Relaxed crystal structures

Sr4Ca4Co5Fe3O24 (P1), relaxed in r2SCAN:
{"group": "P1", "cell": {"a": 7.571, "b": 7.504, "c": 7.596, "alpha": 90.19, "beta": 90.01, "gamma": 90.06}, "sites": [["Sr", "1a", 0, 0, 0], ["Sr", "1a", -0.0003, 0.4968, 0.0038], ["Sr", "1a", 0.0039, 0.4884, 0.5032], ["Sr", "1a", 0.5023, 0.982, 0.4984], ["Ca", "1a", 0.4991, 0.0007, -0.0015], ["Ca", "1a", 0.4993, 0.4875, 0.0034], ["Ca", "1a", 0.5046, 0.471, 0.5005], ["Ca", "1a", 1.0037, -0.0073, 0.501], ["Co", "1a", 0.2544, 0.74, 0.2513], ["Co", "1a", 0.2527, 0.2405, 0.7513], ["Co", "1a", 0.2553, 0.7397, 0.7511], ["Co", "1a", 0.7494, 0.2399, 0.7513], ["Co", "1a", 0.7492, 0.7395, 0.7494], ["Fe", "1a", 0.2531, 0.2403, 0.2508], ["Fe", "1a", 0.7489, 0.74, 0.2511], ["Fe", "1a", 0.7495, 0.24, 0.251], ["O", "1a", 0.0087, 0.2207, 0.7315], ["O", "1a", -0.0068, 0.762, 0.2265], ["O", "1a", 0.2263, 0.7583, 0.487], ["O", "1a", 0.2674, -0.0173, 0.763], ["O", "1a", 0.2816, 0.9966, 0.2344], ["O", "1a", 0.271, 0.2326, 0.4984], ["O", "1a", 0.2812, 0.7295, 1.0154], ["O", "1a", 0.231, 0.4849, 0.2612], ["O", "1a", 0.2383, 0.253, 1.0036], ["O", "1a", 0.2448, 0.4978, 0.7432], ["O", "1a", 0.5079, 0.7058, 0.2864], ["O", "1a", 0.494, 0.2584, 0.771], ["O", "1a", 0.5016, 0.27, 0.2343], ["O", "1a", 0.5155, 0.7217, 0.724], ["O", "1a", 0.7626, 0.2599, 0.0108], ["O", "1a", 0.7718, 0.4886, 0.2722], ["O", "1a", 0.7171, 0.7178, 0.0084], ["O", "1a", 0.7596, 0.4783, 0.7336], ["O", "1a", 0.7344, 0.2224, 0.4916], ["O", "1a", 0.7323, 0.0002, 0.7716], ["O", "1a", 0.7812, 0.7691, 0.493], ["O", "1a", 0.7186, 0.9906, 0.2245], ["O", "1a", 0.9864, 0.7503, 0.7694], ["O", "1a", 1.001, 0.2113, 0.2708]]}

CaFeO4 (I41/amd), relaxed in r2SCAN:
{"group": "I4_1/amd", "origin": 2, "cell": {"a": 7.241, "c": 6.194}, "sites": [["Ca", "4a", 0, 0.75, 0.125], ["Fe", "4b", 0, 0.25, 0.375], ["O", "16h", 0, 0.4279, 0.2121]]}

Ca3Bi2Fe2O9 (Cmc21), relaxed in r2SCAN:
{"group": "Cmc2_1", "cell": {"a": 32.11, "b": 5.458, "c": 5.379}, "sites": [["Ca", "4a", 0, 0.2837, 0.03], ["Ca", "8b", 0.1089, 0.2759, 0.992], ["Fe", "8b", 0.0569, 0.2277, 0.5097], ["Bi", "8b", 0.1939, 0.227, 0.4823], ["O", "4a", 0, 0.1528, 0.4928], ["O", "8b", 0.1363, 0.3341, 0.5614], ["O", "8b", 0.0548, 0.5108, 0.2688], ["O", "8b", 0.0753, 0.0129, 0.2489], ["O", "8b", 0.1835, 0.1402, 0.0989]]}

KCa2La2BiFe2TiO12 (P-1), relaxed in r2SCAN:
{"group": "P-1", "cell": {"a": 5.51, "b": 5.514, "c": 19.107, "alpha": 99.61, "beta": 89.08, "gamma": 89.93}, "sites": [["Fe", "1c", 0, 0.5, 0], ["Fe", "1d", 0.5, 0, 0], ["Fe", "2i", -0.0078, 0.6185, 0.2119], ["Ti", "2i", 0.4837, 0.1197, 0.2158], ["La", "2i", 0.9882, 0.0899, 0.1046], ["La", "2i", 0.4998, 0.5889, 0.1042], ["Ca", "2i", -0.0299, 0.1365, 0.3037], ["Ca", "2i", 0.4964, 0.6352, 0.3026], ["Bi", "2i", 0.0001, 0.7014, 0.4303], ["K", "2i", 0.4859, 0.2259, 0.442], ["O", "2i", 0.717, 0.2926, 0.0158], ["O", "2i", 0.7821, 0.7921, 0.0155], ["O", "2i", 0.0638, 0.5498, 0.1057], ["O", "2i", 0.4233, 0.0474, 0.1056], ["O", "2i", 0.7022, 0.393, 0.1923], ["O", "2i", 0.7705, 0.897, 0.1939], ["O", "2i", 0.281, 0.8398, 0.2236], ["O", "2i", 0.1996, 0.3339, 0.2234], ["O", "2i", 0.9149, 0.71, 0.3184], ["O", "2i", 0.5559, 0.2031, 0.3086], ["O", "2i", -0.008, 0.322, 0.4206], ["O", "2i", 0.3696, 0.7275, 0.4173]]}

CsCa2La2BiFe2TiO12 (P-1), relaxed in r2SCAN:
{"group": "P-1", "cell": {"a": 5.528, "b": 5.543, "c": 20.418, "alpha": 98.67, "beta": 89.64, "gamma": 89.86}, "sites": [["Fe", "1c", 0, 0.5, 0], ["Fe", "1d", 0.5, 0, 0], ["Fe", "2i", 1.0001, 0.6049, 0.1962], ["Ti", "2i", 0.4914, 0.1068, 0.2013], ["La", "2i", 0.9922, 0.0838, 0.0972], ["La", "2i", 0.504, 0.5838, 0.097], ["Ca", "2i", 0.9817, 0.115, 0.2814], ["Ca", "2i", 0.5054, 0.616, 0.2811], ["Bi", "2i", 0.0146, 0.6694, 0.3977], ["Cs", "2i", 0.5122, 0.2118, 0.433], ["O", "2i", 0.7179, 0.292, 0.0149], ["O", "2i", 0.783, 0.791, 0.0146], ["O", "2i", 0.0684, 0.5431, 0.0982], ["O", "2i", 0.4256, 0.0399, 0.0979], ["O", "2i", 0.7113, 0.3798, 0.1787], ["O", "2i", 0.775, 0.8828, 0.1799], ["O", "2i", 0.2857, 0.8288, 0.2082], ["O", "2i", 0.2094, 0.3238, 0.2079], ["O", "2i", 0.9211, 0.6962, 0.2971], ["O", "2i", 0.5669, 0.1846, 0.2872], ["O", "2i", 1.0157, 0.2976, 0.3863], ["O", "2i", 0.3792, 0.7051, 0.3862]]}

RbCa2La2BiFe2TiO12 (P-1), relaxed in r2SCAN:
{"group": "P-1", "cell": {"a": 5.52, "b": 5.53, "c": 19.546, "alpha": 99.28, "beta": 89.17, "gamma": 89.88}, "sites": [["Fe", "1c", 0, 0.5, 0], ["Fe", "1d", 0.5, 0, 0], ["Fe", "2i", 0.9937, 0.6134, 0.206], ["Ti", "2i", 0.485, 0.1148, 0.2106], ["La", "2i", 0.9889, 0.0877, 0.102], ["La", "2i", 0.5007, 0.5871, 0.1016], ["Ca", "2i", 0.9725, 0.1283, 0.2957], ["Ca", "2i", 0.4972, 0.6277, 0.2948], ["Bi", "2i", 0.002, 0.6878, 0.418], ["Rb", "2i", 0.4924, 0.2207, 0.4402], ["O", "2i", 0.7174, 0.2923, 0.0155], ["O", "2i", 0.7822, 0.7915, 0.0152], ["O", "2i", 0.0651, 0.5474, 0.103], ["O", "2i", 0.4231, 0.0446, 0.1028], ["O", "2i", 0.7046, 0.388, 0.1873], ["O", "2i", 0.7704, 0.8913, 0.1887], ["O", "2i", 0.2807, 0.8362, 0.2182], ["O", "2i", 0.2018, 0.3308, 0.2178], ["O", "2i", 0.9142, 0.7062, 0.3111], ["O", "2i", 0.5582, 0.1965, 0.3007], ["O", "2i", -0.0021, 0.313, 0.4076], ["O", "2i", 0.3695, 0.7175, 0.4059]]}

KCa2La2Fe2TiSbO12 (P-1), relaxed in r2SCAN:
{"group": "P-1", "cell": {"a": 5.499, "b": 5.522, "c": 19.188, "alpha": 99.33, "beta": 89.1, "gamma": 89.86}, "sites": [["Fe", "1c", 0, 0.5, 0], ["Fe", "1d", 0.5, 0, 0], ["Fe", "2i", 0.9931, 0.615, 0.2102], ["Ti", "2i", 0.4841, 0.117, 0.2153], ["La", "2i", 0.9884, 0.0885, 0.1041], ["La", "2i", 0.5006, 0.5883, 0.1039], ["Ca", "2i", 0.9713, 0.1307, 0.3019], ["Ca", "2i", 0.4946, 0.6312, 0.3017], ["Sb", "2i", -0.0019, 0.6911, 0.4215], ["K", "2i", 0.4833, 0.2227, 0.4437], ["O", "2i", 0.7162, 0.2932, 0.0157], ["O", "2i", 0.7833, 0.7926, 0.0154], ["O", "2i", 0.0633, 0.5483, 0.1051], ["O", "2i", 0.4237, 0.0452, 0.105], ["O", "2i", 0.7029, 0.3902, 0.1919], ["O", "2i", 0.7706, 0.8934, 0.1931], ["O", "2i", 0.2806, 0.8362, 0.2225], ["O", "2i", 0.1998, 0.3312, 0.222], ["O", "2i", 0.9153, 0.708, 0.3182], ["O", "2i", 0.5534, 0.1975, 0.3075], ["O", "2i", 0.9959, 0.3381, 0.412], ["O", "2i", 0.3463, 0.7327, 0.4127]]}

KCa4Fe2TiSbO11 (P21), relaxed in r2SCAN:
{"group": "P2_1", "cell": {"a": 5.497, "b": 5.424, "c": 18.884, "beta": 97.46}, "sites": [["Fe", "2a", 0.6886, 0.554, 0.0001], ["Fe", "2a", 0.8356, 0.4996, 0.1977], ["Ti", "2a", 0.3485, 1.0022, 0.2058], ["Ca", "2a", 0.8194, 0.0286, 0.1116], ["Ca", "2a", 0.2786, 0.5322, 0.1109], ["Ca", "2a", 0.8738, 0.967, 0.2921], ["Ca", "2a", 0.3882, 0.4799, 0.2932], ["Sb", "2a", 0.9557, 0.4527, 0.4138], ["K", "2a", 0.4549, 0.9895, 0.4392], ["O", "2a", 0.6223, 0.8982, 0.0002], ["O", "2a", 0.8586, 0.474, 0.088], ["O", "2a", 0.2112, 0.9703, 0.0856], ["O", "2a", 0.549, 0.2779, 0.1828], ["O", "2a", 0.6052, 0.7793, 0.1834], ["O", "2a", 0.1211, 0.7256, 0.21], ["O", "2a", 0.0681, 0.2221, 0.2106], ["O", "2a", 0.8217, 0.5273, 0.3098], ["O", "2a", 0.4502, 0.0147, 0.2995], ["O", "2a", 0.9541, 0.0995, 0.4035], ["O", "2a", 0.2999, 0.5067, 0.4061]]}

KCa2LaFe2O6(TeO3) (P21), relaxed in r2SCAN:
{"group": "P2_1", "cell": {"a": 5.474, "b": 5.523, "c": 15.649, "beta": 98.96}, "sites": [["La", "2a", 0.7351, 0.03, 0.0015], ["Fe", "2a", 0.8164, 0.4996, 0.1182], ["Fe", "2a", 0.3003, 0.996, 0.1383], ["Ca", "2a", 0.8347, 0.961, 0.236], ["Ca", "2a", 0.3657, 0.4534, 0.2349], ["Te", "2a", 0.9542, 0.4394, 0.3975], ["K", "2a", 0.4477, 0.9729, 0.4128], ["O", "2a", 0.8238, 0.4883, -0.004], ["O", "2a", 0.5169, 0.2885, 0.1073], ["O", "2a", 0.5811, 0.7759, 0.112], ["O", "2a", 0.0931, 0.7115, 0.1509], ["O", "2a", 0.0201, 0.2187, 0.1492], ["O", "2a", 0.7968, 0.5449, 0.289], ["O", "2a", 0.4386, 0.0395, 0.2555], ["O", "2a", 0.9439, 0.1048, 0.3826], ["O", "2a", 0.2856, 0.4958, 0.3877]]}

NaCa2LaFe2O6(TeO3) (P21), relaxed in r2SCAN:
{"group": "P2_1", "cell": {"a": 5.506, "b": 5.512, "c": 15.126, "beta": 102.28}, "sites": [["La", "2a", 0.7363, 0.03, 0.0001], ["Fe", "2a", 0.8357, 0.501, 0.1241], ["Fe", "2a", 0.3235, 0.9979, 0.1447], ["Ca", "2a", 0.8668, 0.9662, 0.2426], ["Ca", "2a", 0.4025, 0.456, 0.2454], ["Te", "2a", 1.0132, 0.4421, 0.408], ["Na", "2a", 0.4393, 0.9589, 0.4089], ["O", "2a", 0.8227, 0.4908, -0.0038], ["O", "2a", 0.5386, 0.2867, 0.1133], ["O", "2a", 0.5969, 0.7767, 0.1157], ["O", "2a", 0.1181, 0.7143, 0.1566], ["O", "2a", 0.0489, 0.2219, 0.1544], ["O", "2a", 0.8414, 0.5437, 0.2934], ["O", "2a", 0.4818, 0.0406, 0.269], ["O", "2a", 1.0422, 0.1119, 0.3878], ["O", "2a", 0.3391, 0.5354, 0.4043]]}

KCa2La2Fe2TiSbO12 (P21), relaxed in r2SCAN:
{"group": "P2_1", "cell": {"a": 5.571, "b": 5.593, "c": 17.694, "beta": 100.18}, "sites": [["La", "2a", 0.7481, 0.01, -0.0059], ["La", "2a", 0.8447, 0.0166, 0.2014], ["K", "2a", 0.3577, 0.5067, 0.2106], ["Fe", "2a", 0.8016, 0.5096, 0.1], ["Fe", "2a", 0.302, 0.0087, 0.1081], ["Sb", "2a", 0.9124, 0.4939, 0.3332], ["Ti", "2a", 0.4093, -0.0122, 0.3322], ["Ca", "2a", 0.9402, 0.9696, 0.4296], ["Ca", "2a", 0.4756, 0.447, 0.4324], ["O", "2a", 0.5588, 0.2496, 0.0956], ["O", "2a", 0.554, 0.7682, 0.0978], ["O", "2a", 0.0295, 0.7607, 0.0897], ["O", "2a", 0.0377, 0.2556, 0.0877], ["O", "2a", 0.8923, 0.4715, 0.2232], ["O", "2a", 0.2818, 0.0008, 0.2263], ["O", "2a", 0.6353, 0.2643, 0.3246], ["O", "2a", 0.696, 0.7879, 0.3154], ["O", "2a", 0.2027, 0.7155, 0.3522], ["O", "2a", 0.144, 0.2176, 0.3541], ["O", "2a", 0.9, 0.5253, 0.4438], ["O", "2a", 0.5367, 0.0079, 0.4431]]}
